Relaxed surfaces of Hf4N3 (C2/m)

Miller indices refer to the conventional cell with roughly a = 10.6 Å, b = 3.2 Å, c = 5.5 Å, beta = 100.0°. A slab's termination, or an adsorbate's site, needn't be the most stable one. Unless it was free, the lattice is the bulk crystal's, which may come from another functional.

A (31-1) slab (16 Hf and 12 N atoms), relaxed in r2SCAN:
28
Lattice="6.3807 0 0 -3.0962 6.3777 0 0 0 21.9057" pbc="T T F"
N 1.651 1.623 7.439
N -1.511 4.797 7.45
N 4.803 1.615 7.483
Hf 3.145 0.044 7.648
Hf 0.074 0.068 7.562
Hf 3.278 3.188 7.64
Hf -0.008 3.139 7.661
Hf 1.62 1.6 9.773
N 0 3.232 9.802
N 3.264 3.165 9.779
Hf -1.545 4.832 9.85
N 0.112 6.372 9.797
Hf 4.822 1.578 9.865
Hf 1.648 4.77 9.863
Hf 3.168 0.008 12.041
Hf 3.246 3.195 12.043
N 4.782 1.593 12.109
Hf 0.058 3.133 12.056
N -1.486 4.732 12.103
N 1.63 4.799 12.127
Hf 3.275 6.364 12.132
Hf -1.479 4.825 14.244
Hf 1.536 1.519 14.343
Hf 4.846 1.543 14.257
Hf 1.617 4.777 14.265
N 0.092 6.35 14.422
N 0.025 3.167 14.456
N 3.243 6.341 14.467

A (31-1) slab with H added as an adsorbate (1 H, 16 Hf and 12 N atoms), relaxed in r2SCAN with the first 14 atoms held:
29
Lattice="6.3807 0 0 -3.0962 6.3777 0 0 0 21.9057" pbc="T T F"
N 1.651 1.623 6.189
N 4.803 1.615 6.233
N -1.511 4.797 6.2
Hf 0.074 0.068 6.312
Hf 3.145 0.044 6.398
Hf -0.008 3.139 6.411
Hf 3.278 3.188 6.39
Hf 1.62 1.6 8.523
N 3.264 3.165 8.529
N 0.112 6.372 8.547
Hf 4.822 1.578 8.615
N 0 3.232 8.552
Hf -1.545 4.832 8.6
Hf 1.648 4.77 8.613
Hf 3.17 0.007 10.785
Hf 0.085 3.115 10.813
Hf 3.24 3.211 10.789
N 4.773 1.596 10.862
N -1.468 4.724 10.863
N 1.618 4.797 10.899
Hf 3.268 6.353 10.874
Hf 4.868 1.497 12.971
Hf -1.457 4.862 12.972
Hf 1.642 4.692 13.076
Hf 1.534 1.588 13.201
N -0.08 3.167 13.155
N 3.282 6.335 13.239
N 0.11 6.358 13.174
H 2.154 3.175 14.363

A (31-1) slab with H added as an adsorbate (1 H, 16 Hf and 12 N atoms), relaxed in r2SCAN with the first 14 atoms held:
29
Lattice="6.3807 0 0 -3.0962 6.3777 0 0 0 21.9057" pbc="T T F"
N 1.651 1.623 6.189
N 4.803 1.615 6.233
N -1.511 4.797 6.2
Hf 0.074 0.068 6.312
Hf 3.145 0.044 6.398
Hf -0.008 3.139 6.411
Hf 3.278 3.188 6.39
Hf 1.62 1.6 8.523
N 3.264 3.165 8.529
N 0.112 6.372 8.547
Hf 4.822 1.578 8.615
N 0 3.232 8.552
Hf -1.545 4.832 8.6
Hf 1.648 4.77 8.613
Hf 3.159 0.017 10.786
Hf 0.066 3.131 10.806
Hf 3.239 3.188 10.78
N 4.785 1.591 10.868
N -1.489 4.721 10.865
N 1.627 4.807 10.886
Hf 3.278 6.364 10.879
H 3.32 3.243 12.917
Hf 4.86 1.534 13.011
Hf -1.474 4.821 13
Hf 1.608 4.777 13.025
Hf 1.537 1.505 13.106
N 0.019 3.155 13.207
N 0.097 6.332 13.186
N 3.242 6.329 13.216
